Relaxed crystal structures

Rb3(SeO4)F (P-43m), relaxed in r2SCAN:
{"group": "P-43m", "cell": {"a": 5.76}, "sites": [["Rb", "3c", 0, 0.5, 0.5], ["Se", "1a", 0, 0, 0], ["O", "4e", 0.1653, 0.1653, 0.1653], ["F", "1b", 0.5, 0.5, 0.5]]}

Rb3MoO3F3 (R3), relaxed in r2SCAN:
{"group": "R3", "cell": {"a": 6.481, "c": 15.652}, "sites": [["Mo", "3a", 0, 0, 0.022], ["Rb", "3a", 0, 0, 0.512], ["Rb", "3a", 0, 0, 0.2685], ["Rb", "3a", 0, 0, 0.7724], ["O", "9b", 0.0745, 0.2734, 0.0704], ["F", "9b", 0.9393, 0.7426, 0.928]]}

RbSeO2F (Cm), relaxed in r2SCAN:
{"group": "Cm", "cell": {"a": 6.502, "b": 6.336, "c": 4.466, "beta": 90.54}, "sites": [["Se", "2a", 0, 0, 0], ["Rb", "2a", 0.4787, 0, 0.4968], ["O", "4b", 0.153, 0.2068, 0.9993], ["F", "2a", 0.9434, 0, 0.425]]}

RbSO2F (Cm), relaxed in r2SCAN:
{"group": "Cm", "cell": {"a": 6.449, "b": 6.231, "c": 4.466, "beta": 92.8}, "sites": [["S", "2a", 0, 0, 0], ["Rb", "2a", 0.4832, 0, 0.4958], ["O", "4b", 0.1301, 0.1946, 1.0021], ["F", "2a", 0.9394, 0, 0.3903]]}

RbSeO2F (Cmc21), relaxed in r2SCAN:
{"group": "Cmc2_1", "cell": {"a": 6.332, "b": 6.531, "c": 8.907}, "sites": [["Se", "4a", 0, 0.0237, 0], ["Rb", "4a", 0, 0.4929, 0.2482], ["O", "8b", 0.2074, 0.1751, 0.0071], ["F", "4a", 0, 0.9481, 0.2093]]}

RbTeO2F (Cm), relaxed in r2SCAN:
{"group": "Cm", "cell": {"a": 6.623, "b": 6.462, "c": 4.649, "beta": 97.28}, "sites": [["Te", "2a", 0, 0, 0], ["Rb", "2a", 0.5066, 0, 0.4695], ["O", "4b", 0.178, 0.2186, 0.0371], ["F", "2a", 0.9714, 0, 0.4284]]}

RbSnF3 (R3m), relaxed in r2SCAN:
{"group": "R3m", "cell": {"a": 7.469, "c": 8.067}, "sites": [["Sn", "3a", 0, 0, 0], ["Rb", "3a", 0, 0, 0.4519], ["F", "9b", 0.1237, 0.2474, 0.1531]]}

RbSnF3 (R3m), relaxed in r2SCAN:
{"group": "R3m", "cell": {"a": 7.093, "c": 7.383}, "sites": [["Sn", "3a", 0, 0, 0], ["Rb", "3a", 0, 0, 0.5017], ["F", "9b", 0.2606, 0.1303, 0.1806]]}

RbSeO2F (Pc), relaxed in r2SCAN:
{"group": "Pc", "cell": {"a": 4.542, "b": 4.542, "c": 8.912, "beta": 90.88}, "sites": [["Se", "2a", 0, 0.0242, 0], ["Rb", "2a", 0.4784, 0.4956, 0.2487], ["O", "2a", 0.3588, 0.9746, 0.9979], ["O", "2a", 0.9508, 0.3825, 0.0084], ["F", "2a", 0.9472, 0.9483, 0.2112]]}

RbSeO2F (Pc), relaxed in r2SCAN:
{"group": "Pc", "cell": {"a": 4.461, "b": 4.528, "c": 9.116, "beta": 90.23}, "sites": [["Se", "2a", 0, 0.0325, 0], ["Rb", "2a", 0.4972, 0.5096, 0.2391], ["O", "2a", 0.9986, 0.9899, 0.1792], ["O", "2a", 0.9974, 0.3918, 0.973], ["F", "2a", 0.4255, 0.9732, 0.9715]]}

RbSeO2F (Cc), relaxed in r2SCAN:
{"group": "Cc", "cell": {"a": 11.039, "b": 6.422, "c": 6.462, "beta": 126.21}, "sites": [["Se", "4a", 0, 0.2482, 0], ["Rb", "4a", 0.249, 0.2518, 0.7268], ["O", "4a", 0.018, 0.4529, 0.1692], ["O", "4a", 0.9793, 0.0485, 0.1359], ["F", "4a", 0.2112, 0.2069, 0.1555]]}
